Relaxed structures from a DFT study of an adlayer of Cp on Si-terminated NbSi2(10-12)

They can include metastable forms and reference structures, such as a clean host or a free molecule. Learned potentials proposed many of the starting structures, and made any amorphous part.

A slab (C30H30Nb27Si60), relaxed in rev-vdW-DF2 with the first 45 atoms held:
147
Lattice="14.3393 0 0 -4.658 10.7008 0 0 0 25" pbc="T T F"
Si 10.837 1.617 6
Si 6.56 2.243 6.037
Si -0.275 5.184 6
Si 9.787 5.81 6.037
Si 2.952 8.751 6
Si -1.325 9.377 6.037
Si 13.782 0.504 6.487
Si 2.67 4.071 6.487
Si 5.897 7.638 6.487
Nb 8.364 0.541 6.881
Si 4.105 1.081 6.863
Nb 11.592 4.108 6.881
Si 7.332 4.648 6.863
Nb 0.479 7.674 6.881
Si 10.559 8.215 6.863
Nb 0.284 2.986 7.313
Nb 3.511 6.553 7.313
Nb 6.738 10.12 7.313
Nb 1.702 0.082 7.744
Nb 4.929 3.648 7.744
Nb 8.156 7.215 7.744
Si 9.119 3.031 7.763
Si -1.993 6.598 7.763
Si 1.234 10.165 7.763
Si 12.238 1.901 8.138
Si 1.126 5.468 8.138
Si 4.353 9.035 8.138
Si 6.803 2.023 8.588
Si 2.526 2.649 8.626
Si 10.03 5.59 8.588
Si 5.753 6.216 8.626
Si -1.082 9.157 8.588
Si 8.981 9.783 8.626
Si 9.748 0.911 9.076
Si -1.364 4.478 9.076
Si 1.863 8.045 9.076
Nb 4.331 0.947 9.47
Si 0.071 1.487 9.451
Nb 7.558 4.514 9.47
Si 3.298 5.054 9.451
Nb 10.785 8.081 9.47
Si 6.525 8.621 9.451
Nb 10.589 3.393 9.901
Nb -0.523 6.96 9.901
Nb 2.704 10.526 9.901
Nb 12.007 0.496 10.302
Si 5.088 3.431 10.307
Nb 0.894 4.064 10.301
Si 8.336 6.996 10.331
Nb 4.129 7.619 10.287
Si -2.8 10.572 10.313
Si 8.211 2.304 10.695
Si 11.455 5.864 10.705
Si 0.33 9.438 10.68
Si 1.73 6.62 11.128
Si 4.957 10.19 11.131
Si 12.847 3.131 11.157
Si 2.709 2.405 11.281
Si 5.94 5.968 11.294
Si 9.159 9.565 11.299
Si 5.703 1.318 11.744
Si -2.175 8.468 11.716
Si 8.936 4.889 11.751
Nb 0.302 1.406 12.012
Nb 3.528 4.958 12.011
Nb 6.734 8.503 12.017
Si 10.477 1.848 12.188
Si -0.631 5.389 12.23
Si 2.603 8.945 12.198
Nb 3.386 0.153 12.434
Nb 6.604 3.713 12.43
Nb 9.843 7.327 12.414
Nb 8.008 0.855 12.788
Nb 0.122 8 12.767
Si 12.18 0.134 12.91
Si 1.205 3.845 12.911
Nb 11.209 4.47 12.879
Si 4.37 7.378 12.896
Si 4.211 2.776 13.193
Si 7.479 6.329 13.203
Si -3.667 9.914 13.218
Si 12.702 2.371 13.53
Si -2.093 6.843 13.542
Si 8.92 3.202 13.637
Si 1.061 10.318 13.614
Si 1.966 6.398 13.704
Si 5.01 9.753 13.677
H 6.201 3.49 14.588
C 3.982 0.507 14.744
C 7.138 4.107 14.724
H -1.583 10.558 14.709
H 9.11 7.555 14.758
C 3.829 1.976 15.007
C 7.029 5.562 15.027
H 6 5.952 15.121
C 10.016 9.611 15.121
H 9.083 10.192 15.05
H 2.786 2.312 15.157
H 10.917 4.549 15.268
C 9.889 8.153 15.254
C 12.194 2.669 15.476
C 11.909 4.119 15.483
C 5.124 0.033 15.559
H 11.375 1.943 15.569
C 8.21 3.56 15.567
H 4.077 4.877 15.602
H 1.4 5.058 15.596
C 2.076 5.929 15.634
C 5.052 9.407 15.637
H 4.513 8.445 15.673
H 7.194 8.68 15.844
H 8.18 2.523 15.92
H 0.489 9.715 15.963
C 4.794 2.266 16.092
C 3.457 5.642 16.062
C -3.344 9.993 16.14
H 8.008 0.081 16.233
C -0.919 2.513 16.233
C -1.389 4.75 16.152
C 7.939 5.779 16.169
C 10.787 7.714 16.204
C 6.431 9.39 16.155
H -1.279 5.824 16.295
H 1.609 0.317 16.366
C 5.532 1.16 16.385
H -0.429 1.559 16.422
C 4.4 10.523 16.356
C 8.622 4.637 16.458
H 10.939 6.681 16.509
C 1.639 7.036 16.514
H 0.644 7.479 16.483
H 4.895 3.232 16.586
C -0.468 3.763 16.612
H 8.049 6.726 16.695
C -2.876 8.853 16.755
C 3.813 6.527 17.041
C 6.586 10.424 17.038
C 9.982 0.43 17.16
H 6.298 1.106 17.159
H 0.437 3.967 17.183
H 9.355 4.52 17.257
C 2.679 7.392 17.324
H 4.787 6.597 17.527
H -2.122 8.816 17.541
H 7.502 10.684 17.568
H 9.815 1.301 17.795
H 2.682 8.199 18.056

A slab (C30H30Nb27Si60), relaxed in rev-vdW-DF2 with the first 45 atoms held:
147
Lattice="14.3393 0 0 -4.658 10.7008 0 0 0 25" pbc="T T F"
Si 10.837 1.617 6
Si 6.56 2.243 6.037
Si -0.275 5.184 6
Si 9.787 5.81 6.037
Si 2.952 8.751 6
Si -1.325 9.377 6.037
Si 13.782 0.504 6.487
Si 2.67 4.071 6.487
Si 5.897 7.638 6.487
Nb 8.364 0.541 6.881
Si 4.105 1.081 6.863
Nb 11.592 4.108 6.881
Si 7.332 4.648 6.863
Nb 0.479 7.674 6.881
Si 10.559 8.215 6.863
Nb 0.284 2.986 7.313
Nb 3.511 6.553 7.313
Nb 6.738 10.12 7.313
Nb 1.702 0.082 7.744
Nb 4.929 3.648 7.744
Nb 8.156 7.215 7.744
Si 9.119 3.031 7.763
Si -1.993 6.598 7.763
Si 1.234 10.165 7.763
Si 12.238 1.901 8.138
Si 1.126 5.468 8.138
Si 4.353 9.035 8.138
Si 6.803 2.023 8.588
Si 2.526 2.649 8.626
Si 10.03 5.59 8.588
Si 5.753 6.216 8.626
Si -1.082 9.157 8.588
Si 8.981 9.783 8.626
Si 9.748 0.911 9.076
Si -1.364 4.478 9.076
Si 1.863 8.045 9.076
Nb 4.331 0.947 9.47
Si 0.071 1.487 9.451
Nb 7.558 4.514 9.47
Si 3.298 5.054 9.451
Nb 10.785 8.081 9.47
Si 6.525 8.621 9.451
Nb 10.589 3.393 9.901
Nb -0.523 6.96 9.901
Nb 2.704 10.526 9.901
Nb 12.007 0.496 10.302
Si 5.088 3.431 10.307
Nb 0.894 4.064 10.3
Si 8.337 6.996 10.331
Nb 4.128 7.619 10.287
Si -2.8 10.572 10.313
Si 8.211 2.304 10.696
Si 11.455 5.864 10.706
Si 0.33 9.438 10.68
Si 1.73 6.62 11.127
Si 4.957 10.191 11.131
Si 12.847 3.131 11.157
Si 2.709 2.405 11.281
Si 5.94 5.968 11.292
Si 9.159 9.565 11.298
Si 5.703 1.317 11.744
Si -2.175 8.467 11.716
Si 8.936 4.889 11.751
Nb 0.302 1.406 12.012
Nb 3.527 4.958 12.011
Nb 6.734 8.503 12.016
Si 10.477 1.848 12.19
Si -0.631 5.39 12.231
Si 2.604 8.946 12.2
Nb 3.386 0.153 12.434
Nb 6.604 3.713 12.43
Nb 9.842 7.328 12.415
Nb 8.009 0.855 12.791
Nb 0.122 8.001 12.768
Si 12.182 0.134 12.91
Si 1.205 3.845 12.91
Nb 11.209 4.47 12.88
Si 4.37 7.375 12.895
Si 4.21 2.777 13.192
Si 7.477 6.329 13.201
Si -3.667 9.914 13.218
Si 12.702 2.371 13.53
Si -2.094 6.844 13.542
Si 8.918 3.204 13.637
Si 1.059 10.32 13.616
Si 1.963 6.396 13.702
Si 5.01 9.748 13.674
H 6.197 3.493 14.584
C 3.978 0.515 14.744
C 7.133 4.111 14.723
H -1.587 10.565 14.7
H 9.088 7.574 14.752
C 3.823 1.982 15.007
C 7.022 5.566 15.026
H 5.993 5.956 15.116
C 10.014 9.618 15.124
H 9.088 10.209 15.055
H 2.781 2.32 15.152
C 9.875 8.16 15.247
H 10.913 4.544 15.268
C 12.195 2.668 15.476
C 11.906 4.117 15.485
C 5.116 0.04 15.561
H 11.377 1.94 15.569
C 8.204 3.565 15.568
H 4.08 4.903 15.626
H 1.401 5.052 15.594
C 2.066 5.931 15.633
C 5.04 9.406 15.635
H 4.531 8.428 15.669
H 8.177 2.528 15.919
H 7.2 8.747 15.888
H 0.482 9.722 15.964
C 4.786 2.273 16.093
C 3.447 5.664 16.076
C -3.34 9.985 16.142
H 7.943 0.03 16.188
C -0.918 2.513 16.234
C -1.395 4.75 16.156
C 7.93 5.785 16.169
C 10.775 7.707 16.191
C 6.41 9.437 16.177
H -1.288 5.824 16.301
C 4.34 10.508 16.332
H 1.621 0.305 16.375
C 5.523 1.168 16.388
H -0.425 1.561 16.421
C 8.615 4.643 16.459
H 10.92 6.67 16.487
C 1.608 7.037 16.506
H 0.608 7.469 16.461
H 4.887 3.24 16.585
C -0.471 3.765 16.615
H 8.039 6.733 16.693
C -2.877 8.837 16.746
C 9.889 0.451 17.145
C 3.782 6.556 17.056
C 6.515 10.483 17.053
H 6.289 1.114 17.162
H 0.433 3.97 17.186
H 9.347 4.527 17.259
C 2.635 7.408 17.323
H -2.12 8.788 17.529
H 12.071 0.075 17.597
H 4.75 6.638 17.552
H 9.684 1.323 17.768
H 2.621 8.219 18.052

A slab (C35H35Nb27Si60), relaxed in rev-vdW-DF2 with the first 45 atoms held:
157
Lattice="14.3393 0 0 -4.658 10.7008 0 0 0 25" pbc="T T F"
Si 10.837 1.617 6
Si 6.56 2.243 6.037
Si -0.275 5.184 6
Si 9.787 5.81 6.037
Si 2.952 8.751 6
Si -1.325 9.377 6.037
Si 13.782 0.504 6.487
Si 2.67 4.071 6.487
Si 5.897 7.638 6.487
Nb 8.364 0.541 6.881
Si 4.105 1.081 6.863
Nb 11.592 4.108 6.881
Si 7.332 4.648 6.863
Nb 0.479 7.674 6.881
Si 10.559 8.215 6.863
Nb 0.284 2.986 7.313
Nb 3.511 6.553 7.313
Nb 6.738 10.12 7.313
Nb 1.702 0.082 7.744
Nb 4.929 3.648 7.744
Nb 8.156 7.215 7.744
Si 9.119 3.031 7.763
Si -1.993 6.598 7.763
Si 1.234 10.165 7.763
Si 12.238 1.901 8.138
Si 1.126 5.468 8.138
Si 4.353 9.035 8.138
Si 6.803 2.023 8.588
Si 2.526 2.649 8.626
Si 10.03 5.59 8.588
Si 5.753 6.216 8.626
Si -1.082 9.157 8.588
Si 8.981 9.783 8.626
Si 9.748 0.911 9.076
Si -1.364 4.478 9.076
Si 1.863 8.045 9.076
Nb 4.331 0.947 9.47
Si 0.071 1.487 9.451
Nb 7.558 4.514 9.47
Si 3.298 5.054 9.451
Nb 10.785 8.081 9.47
Si 6.525 8.621 9.451
Nb 10.589 3.393 9.901
Nb -0.523 6.96 9.901
Nb 2.704 10.526 9.901
Nb 12.017 0.496 10.3
Si 5.102 3.427 10.344
Nb 0.881 4.053 10.274
Si 8.319 6.995 10.309
Si -2.809 10.565 10.296
Nb 4.135 7.633 10.388
Si 8.24 2.274 10.727
Si 11.429 5.864 10.685
Si 0.35 9.428 10.683
Si 12.83 3.043 11.142
Si 2.708 2.409 11.176
Si 5.989 6.029 11.232
Si 1.756 6.659 11.153
Si 4.942 10.245 11.197
Si 9.211 9.567 11.273
Si 5.774 1.361 11.732
Si -2.206 8.456 11.724
Si 8.878 4.893 11.783
Nb 6.829 8.614 11.934
Nb 0.29 1.382 11.999
Nb 3.499 4.87 12.091
Si 10.427 1.891 12.194
Si -0.616 5.374 12.154
Nb 3.372 0.154 12.328
Si 2.564 8.957 12.303
Nb 9.825 7.297 12.421
Nb 6.362 3.862 12.613
Nb 11.22 4.411 12.797
Nb 0.061 7.964 12.771
Si 12.258 0.397 12.906
Nb 8.012 0.863 12.9
Si 1.16 3.758 12.862
Si 4.634 7.744 13.054
Si 4.054 2.417 13.171
Si 7.439 6.466 13.19
Si -3.609 9.923 13.186
Si 8.916 3.223 13.603
Si -2.186 6.733 13.593
Si 0.988 10.291 13.556
Si -1.103 2.969 13.745
Si 1.58 6.07 13.661
Si 5.456 10.009 13.822
C 4.741 5.019 14.087
H 3.664 4.731 14.235
C 5.013 6.47 14.464
H 9.551 7.046 14.658
H 11.116 4.347 14.803
C 10.486 7.654 14.762
C 5.611 4.212 14.941
C 6.497 6.393 14.893
C 10.362 9.119 14.991
C 10.086 3.869 15.106
H 9.323 9.456 15.137
H 8.302 0.592 15.172
H 10.786 1.731 15.178
H 1.101 1.271 15.257
H 5.416 3.2 15.291
H 4.389 6.718 15.346
C 6.63 5.011 15.401
C 7.269 0.715 15.535
H 6.858 7.194 15.549
H 1.894 9.325 15.542
C 1.566 10.375 15.46
C -0.794 2.471 15.635
H 0.436 5.088 15.551
C 1.307 5.767 15.616
C -2.72 7.183 15.57
H 12.799 1.657 15.69
C 10.354 2.551 15.743
C 5.709 9.93 15.825
C 0.57 1.953 15.917
H -2.663 6.167 15.973
H 0.195 7.712 15.995
H 9.96 0.227 16.064
H 7.414 4.684 16.078
C -3.011 9.424 16.065
H 7.918 10.451 16.05
H 2.895 4.243 16.184
C 9.596 4.696 16.24
H 9.33 5.747 16.177
C 1.006 7.051 16.293
C 5.179 0.124 16.377
C 6.847 1.693 16.407
C 2.445 5.215 16.375
C -2.292 8.315 16.379
C 7.09 9.815 16.354
H 3.875 8.759 16.512
H -0.416 10.3 16.544
H -2.896 10.407 16.516
C 4.945 8.927 16.612
H 7.408 2.584 16.678
C -1.041 3.441 16.742
C 5.554 1.331 16.918
H 12.37 3.989 16.891
C 1.037 2.525 17.06
C 10.024 2.597 17.065
H -1.529 8.245 17.153
C 1.904 7.243 17.303
C 7.123 8.86 17.327
C 9.566 3.932 17.375
C 2.795 6.099 17.356
H 2.013 2.348 17.513
C 5.787 8.312 17.49
H 4.972 1.925 17.623
C 0.035 3.442 17.576
H 10.108 1.778 17.779
H 8 8.566 17.905
H 1.953 8.109 17.965
H 3.604 5.967 18.075
H 5.515 7.533 18.202
H 9.244 4.273 18.358
H 0.146 4.045 18.477

A slab (C35H35Nb27Si60), relaxed in rev-vdW-DF2 with the first 45 atoms held:
157
Lattice="14.3393 0 0 -4.658 10.7008 0 0 0 25" pbc="T T F"
Si 10.837 1.617 6
Si 6.56 2.243 6.037
Si -0.275 5.184 6
Si 9.787 5.81 6.037
Si 2.952 8.751 6
Si -1.325 9.377 6.037
Si 13.782 0.504 6.487
Si 2.67 4.071 6.487
Si 5.897 7.638 6.487
Nb 8.364 0.541 6.881
Si 4.105 1.081 6.863
Nb 11.592 4.108 6.881
Si 7.332 4.648 6.863
Nb 0.479 7.674 6.881
Si 10.559 8.215 6.863
Nb 0.284 2.986 7.313
Nb 3.511 6.553 7.313
Nb 6.738 10.12 7.313
Nb 1.702 0.082 7.744
Nb 4.929 3.648 7.744
Nb 8.156 7.215 7.744
Si 9.119 3.031 7.763
Si -1.993 6.598 7.763
Si 1.234 10.165 7.763
Si 12.238 1.901 8.138
Si 1.126 5.468 8.138
Si 4.353 9.035 8.138
Si 6.803 2.023 8.588
Si 2.526 2.649 8.626
Si 10.03 5.59 8.588
Si 5.753 6.216 8.626
Si -1.082 9.157 8.588
Si 8.981 9.783 8.626
Si 9.748 0.911 9.076
Si -1.364 4.478 9.076
Si 1.863 8.045 9.076
Nb 4.331 0.947 9.47
Si 0.071 1.487 9.451
Nb 7.558 4.514 9.47
Si 3.298 5.054 9.451
Nb 10.785 8.081 9.47
Si 6.525 8.621 9.451
Nb 10.589 3.393 9.901
Nb -0.523 6.96 9.901
Nb 2.704 10.526 9.901
Nb 12.004 0.504 10.284
Si 5.099 3.423 10.346
Nb 0.878 4.06 10.298
Si 8.316 7.003 10.299
Si -2.81 10.559 10.295
Nb 4.137 7.63 10.396
Si 8.24 2.272 10.738
Si 11.442 5.867 10.688
Si 0.353 9.432 10.688
Si 2.685 2.4 11.175
Si 12.832 3.045 11.162
Si 5.991 6.033 11.248
Si 1.748 6.647 11.185
Si 9.203 9.582 11.163
Si 4.941 10.245 11.209
Si 5.779 1.345 11.743
Si -2.173 8.472 11.67
Si 8.874 4.906 11.792
Nb 6.834 8.622 11.932
Nb 0.291 1.355 12.024
Nb 3.489 4.863 12.084
Si 10.438 1.911 12.227
Si -0.693 5.432 12.203
Nb 3.359 0.149 12.337
Si 2.556 8.949 12.261
Nb 9.816 7.361 12.353
Nb 6.36 3.861 12.618
Nb 11.21 4.415 12.817
Nb 0.056 7.948 12.784
Si 12.26 0.386 12.871
Nb 8.023 0.866 12.919
Si 1.082 3.798 12.897
Si 4.04 2.418 13.136
Si 4.656 7.732 13.08
Si 7.464 6.478 13.185
Si -3.8 9.756 13.159
Si -2.272 6.835 13.54
Si 8.883 3.268 13.613
Si 1.017 10.242 13.596
Si -1.198 2.831 13.764
Si 1.581 6.054 13.765
Si 5.482 10.012 13.819
C 4.706 4.992 14.072
H 3.614 4.741 14.198
C 5.04 6.417 14.478
H 11.145 4.183 14.818
C 5.542 4.113 14.885
C 6.533 6.26 14.859
H -0.214 8.008 14.876
C -1.341 7.837 15.018
C 10.005 4.086 15.085
H -1.925 10.032 15.05
H 8.342 0.657 15.187
H 5.284 3.132 15.281
C 6.65 4.833 15.269
H 0.617 0.681 15.382
H 9.598 6.306 15.394
H 4.455 6.686 15.381
C 7.294 0.694 15.539
C -2.067 9.039 15.476
H 2.137 9.238 15.481
C 1.704 10.251 15.493
H 6.922 6.985 15.582
H 8.275 9.876 15.569
H 12.428 1.538 15.673
C 13.297 2.221 15.651
H 0.573 5.154 15.749
C 1.581 5.608 15.727
C 5.991 9.93 15.749
H 2.719 3.64 15.822
C 9.616 5.309 15.832
H 10.217 1.984 15.923
H 7.433 4.469 15.926
H 10.528 0.305 15.977
C 0.231 1.519 15.959
C 9.951 3.016 16.121
H -1.256 5.807 16.063
C -1.647 6.82 16.056
C 7.383 9.514 16.078
C 2.599 4.648 16.217
C 6.789 1.622 16.427
C 0.666 10.565 16.47
C 1.725 6.776 16.635
H 1.084 7.653 16.624
C -2.764 8.737 16.624
H 7.26 2.563 16.692
C -1.129 3.274 16.699
C 5.149 9.146 16.698
H -0.179 9.925 16.714
H 12.357 3.936 16.834
H 4.066 9.219 16.763
C 5.571 1.116 16.988
C 0.821 2.115 17.032
C -2.508 7.373 16.975
C 9.358 4.975 17.131
C 7.345 8.619 17.103
C 3.288 5.214 17.249
H -3.397 9.43 17.18
C 9.548 3.554 17.309
H 1.777 1.835 17.475
C -0.025 3.202 17.493
C 2.743 6.535 17.508
C 5.961 8.385 17.483
H 8.213 8.143 17.563
H 4.957 1.635 17.723
H 4.111 4.756 17.801
H -2.935 6.848 17.826
H 9.045 5.666 17.915
H 9.404 3.005 18.239
H 0.202 3.854 18.337
H 3.086 7.213 18.29
H 5.637 7.704 18.27

A slab (C35H35Nb27Si60), relaxed in rev-vdW-DF2 with the first 45 atoms held:
157
Lattice="14.3393 0 0 -4.658 10.7008 0 0 0 25" pbc="T T F"
Si 10.837 1.617 6
Si 6.56 2.243 6.037
Si -0.275 5.184 6
Si 9.787 5.81 6.037
Si 2.952 8.751 6
Si -1.325 9.377 6.037
Si 13.782 0.504 6.487
Si 2.67 4.071 6.487
Si 5.897 7.638 6.487
Nb 8.364 0.541 6.881
Si 4.105 1.081 6.863
Nb 11.592 4.108 6.881
Si 7.332 4.648 6.863
Nb 0.479 7.674 6.881
Si 10.559 8.215 6.863
Nb 0.284 2.986 7.313
Nb 3.511 6.553 7.313
Nb 6.738 10.12 7.313
Nb 1.702 0.082 7.744
Nb 4.929 3.648 7.744
Nb 8.156 7.215 7.744
Si 9.119 3.031 7.763
Si -1.993 6.598 7.763
Si 1.234 10.165 7.763
Si 12.238 1.901 8.138
Si 1.126 5.468 8.138
Si 4.353 9.035 8.138
Si 6.803 2.023 8.588
Si 2.526 2.649 8.626
Si 10.03 5.59 8.588
Si 5.753 6.216 8.626
Si -1.082 9.157 8.588
Si 8.981 9.783 8.626
Si 9.748 0.911 9.076
Si -1.364 4.478 9.076
Si 1.863 8.045 9.076
Nb 4.331 0.947 9.47
Si 0.071 1.487 9.451
Nb 7.558 4.514 9.47
Si 3.298 5.054 9.451
Nb 10.785 8.081 9.47
Si 6.525 8.621 9.451
Nb 10.589 3.393 9.901
Nb -0.523 6.96 9.901
Nb 2.704 10.526 9.901
Nb 12.004 0.498 10.298
Si 5.088 3.424 10.304
Nb 0.893 4.072 10.289
Si 8.312 7.002 10.306
Nb 4.127 7.624 10.313
Si -2.786 10.584 10.316
Si 8.214 2.304 10.701
Si 11.468 5.847 10.691
Si 0.342 9.408 10.726
Si 12.849 3.113 11.14
Si 2.712 2.438 11.212
Si 1.723 6.62 11.188
Si 4.948 10.174 11.156
Si 5.943 5.989 11.319
Si 9.165 9.604 11.31
Si 5.737 1.339 11.671
Si 8.901 4.883 11.74
Si -2.124 8.462 11.789
Nb 0.309 1.416 12.002
Nb 3.552 4.936 12.003
Nb 6.756 8.52 12.017
Si 10.447 1.856 12.14
Si -0.644 5.442 12.237
Si 2.551 8.991 12.215
Nb 9.814 7.342 12.337
Nb 3.36 0.221 12.382
Nb 6.58 3.729 12.437
Nb 7.996 0.845 12.811
Nb 11.149 4.409 12.834
Si 12.17 0.213 12.902
Si 1.198 3.877 12.888
Si 4.377 7.458 12.936
Nb 0.162 7.948 12.896
Si 4.139 2.642 13.152
Si 7.522 6.352 13.194
Si -3.701 9.894 13.298
Si 12.781 2.489 13.468
Si -2.264 6.739 13.536
Si 0.994 10.375 13.524
Si 8.898 3.161 13.691
Si 2.12 6.3 13.805
Si 5.203 9.958 13.797
H 6.22 3.613 14.661
H 7.64 0.967 14.838
C 7.209 4.122 14.762
C 6.626 0.446 15.039
H 1.43 1.686 15.008
H 11.444 4.247 14.959
C 7.199 5.598 15.001
C 12.27 3.469 15.088
H 9.101 10.584 15.072
H -0.281 4.842 15.217
H 6.193 6.005 15.212
H -2.503 8.39 15.183
C -4.173 10.32 15.214
C -1.917 7.459 15.313
H 0.065 8.596 15.302
H 7.529 8.453 15.404
H 2.831 3.466 15.488
H 2.773 9.087 15.459
C 1.339 0.78 15.602
H 5.367 2.255 15.642
C 8.27 3.543 15.615
C -0.804 3.99 15.641
C 2.431 5.698 15.704
C -0.53 7.774 15.716
H 4.87 8.509 15.668
C 5.496 9.428 15.682
C 2.164 9.906 15.827
C 5.761 1.281 15.909
H 10.982 1.759 15.901
C 3.17 4.424 15.878
C 11.884 2.36 16.002
H 1.379 5.637 16.029
C 6.892 9.066 16.04
H 8.174 2.549 16.063
C 8.208 5.816 16.062
C -4 9.372 16.337
C 8.803 4.645 16.406
H 10.902 6.177 16.397
C -2.438 6.605 16.393
H 9.833 8.413 16.403
C 3.224 6.671 16.493
H 8.419 6.789 16.501
C 4.282 4.647 16.643
C -0.45 3.227 16.717
H 2.936 7.698 16.683
C 1.952 0.505 16.787
C 5.071 10.323 16.799
H 8.744 0.067 16.897
C 12.876 2.224 16.937
C -0.28 7.15 16.917
H 5.015 3.905 16.959
C 4.323 6.047 17.013
C 1.496 10.016 17.015
C 5.498 0.595 17.062
H 9.57 4.511 17.17
C 7.216 9.642 17.231
H 2.64 1.165 17.312
H 0.457 3.342 17.31
C -1.456 6.427 17.326
C -3.137 9.9 17.251
H 0.634 7.218 17.503
H 5.094 6.516 17.626
H 12.918 1.459 17.709
H 8.177 9.57 17.739
C 6.081 10.411 17.704
H 1.451 9.267 17.802
H 4.873 0.946 17.882
H -1.535 5.831 18.234
H -2.803 9.416 18.169
H 10.712 0.279 18.634

A slab (C35H35Nb27Si60), relaxed in rev-vdW-DF2 with the first 45 atoms held:
157
Lattice="14.3393 0 0 -4.658 10.7008 0 0 0 25" pbc="T T F"
Si 10.837 1.617 6
Si 6.56 2.243 6.037
Si -0.275 5.184 6
Si 9.787 5.81 6.037
Si 2.952 8.751 6
Si -1.325 9.377 6.037
Si 13.782 0.504 6.487
Si 2.67 4.071 6.487
Si 5.897 7.638 6.487
Nb 8.364 0.541 6.881
Si 4.105 1.081 6.863
Nb 11.592 4.108 6.881
Si 7.332 4.648 6.863
Nb 0.479 7.674 6.881
Si 10.559 8.215 6.863
Nb 0.284 2.986 7.313
Nb 3.511 6.553 7.313
Nb 6.738 10.12 7.313
Nb 1.702 0.082 7.744
Nb 4.929 3.648 7.744
Nb 8.156 7.215 7.744
Si 9.119 3.031 7.763
Si -1.993 6.598 7.763
Si 1.234 10.165 7.763
Si 12.238 1.901 8.138
Si 1.126 5.468 8.138
Si 4.353 9.035 8.138
Si 6.803 2.023 8.588
Si 2.526 2.649 8.626
Si 10.03 5.59 8.588
Si 5.753 6.216 8.626
Si -1.082 9.157 8.588
Si 8.981 9.783 8.626
Si 9.748 0.911 9.076
Si -1.364 4.478 9.076
Si 1.863 8.045 9.076
Nb 4.331 0.947 9.47
Si 0.071 1.487 9.451
Nb 7.558 4.514 9.47
Si 3.298 5.054 9.451
Nb 10.785 8.081 9.47
Si 6.525 8.621 9.451
Nb 10.589 3.393 9.901
Nb -0.523 6.96 9.901
Nb 2.704 10.526 9.901
Nb 12.003 0.497 10.306
Si 5.089 3.426 10.303
Nb 0.891 4.074 10.293
Si 8.311 7 10.305
Nb 4.126 7.624 10.312
Si -2.784 10.581 10.305
Si 8.215 2.305 10.701
Si 11.469 5.845 10.695
Si 0.347 9.405 10.721
Si 12.851 3.117 11.142
Si 2.714 2.443 11.196
Si 1.72 6.626 11.192
Si 4.946 10.174 11.154
Si 5.943 5.988 11.31
Si 9.161 9.602 11.294
Si 5.737 1.351 11.668
Si 8.904 4.883 11.738
Si -2.122 8.455 11.794
Nb 0.316 1.418 12.009
Nb 3.552 4.939 12
Nb 6.75 8.518 12.023
Si 10.45 1.839 12.142
Si 2.563 8.984 12.241
Si -0.64 5.435 12.258
Nb 9.813 7.347 12.331
Nb 3.366 0.227 12.355
Nb 6.581 3.737 12.434
Nb 7.987 0.846 12.807
Nb 11.146 4.399 12.834
Si 12.193 0.165 12.932
Si 1.204 3.859 12.893
Si 4.376 7.422 12.936
Nb 0.152 7.953 12.906
Si 4.111 2.645 13.15
Si 7.526 6.355 13.181
Si -3.656 9.89 13.242
Si 12.722 2.441 13.451
Si -2.275 6.72 13.545
Si 0.988 10.38 13.503
Si 8.893 3.15 13.687
Si 2.05 6.228 13.801
Si 5.161 9.937 13.779
H 6.227 3.66 14.662
C 7.234 4.129 14.752
H 0.154 0.611 14.95
H 7.608 0.897 14.866
H 11.503 4.22 15.005
C 7.262 5.604 14.986
C 6.555 0.462 15.051
C 12.227 3.353 15.12
H 6.263 6.004 15.249
H -0.222 8.785 15.163
C -3.909 10.4 15.157
H -0.17 4.488 15.342
H -2.767 8.25 15.255
C -2.038 7.429 15.354
H 2.768 0.731 15.47
H 5.391 2.378 15.489
H 2.694 3.381 15.506
C 8.282 3.523 15.605
C -0.65 7.868 15.591
H 4.406 8.685 15.587
H 2.488 9.061 15.627
C -0.793 3.677 15.702
C 2.379 5.629 15.696
H 6.91 7.95 15.676
C 5.214 9.439 15.687
C 5.696 1.395 15.821
H 10.764 1.729 15.784
C 2.008 0.056 15.866
C 11.727 2.213 15.927
C 3.076 4.332 15.877
H 8.736 9.1 15.885
C 1.955 9.957 15.919
H 1.33 5.594 16.037
C 8.318 5.808 16.01
H 8.148 2.541 16.067
C 9.719 9.506 16.092
C 6.398 8.732 16.224
C 8.865 4.619 16.369
C -2.339 6.507 16.449
H 8.625 6.783 16.387
C 3.21 6.582 16.471
C 4.198 4.527 16.636
H 11.046 6.005 16.575
H 8.69 0.403 16.737
C -0.516 2.768 16.689
C -0.189 7.231 16.724
H 2.962 7.622 16.657
C 12.705 1.869 16.827
C 4.874 10.419 16.758
C 5.309 0.797 16.986
H 4.902 3.765 16.967
C 4.29 5.927 16.989
C 1.218 10.177 17.049
H 9.646 4.467 17.116
C -2.651 10.137 17.082
C -1.229 6.39 17.246
H 0.781 7.367 17.191
C -3.873 9.367 17.225
H 0.411 2.712 17.261
H 12.661 1.025 17.511
C 6.686 9.208 17.466
H 5.079 6.378 17.591
H 4.649 1.238 17.732
H -1.864 10.198 17.833
C 5.737 10.254 17.797
H 1.06 9.471 17.86
H -1.141 5.764 18.133
H 10.213 8.765 18.099
H 7.502 8.879 18.111
H 10.381 0.115 18.731
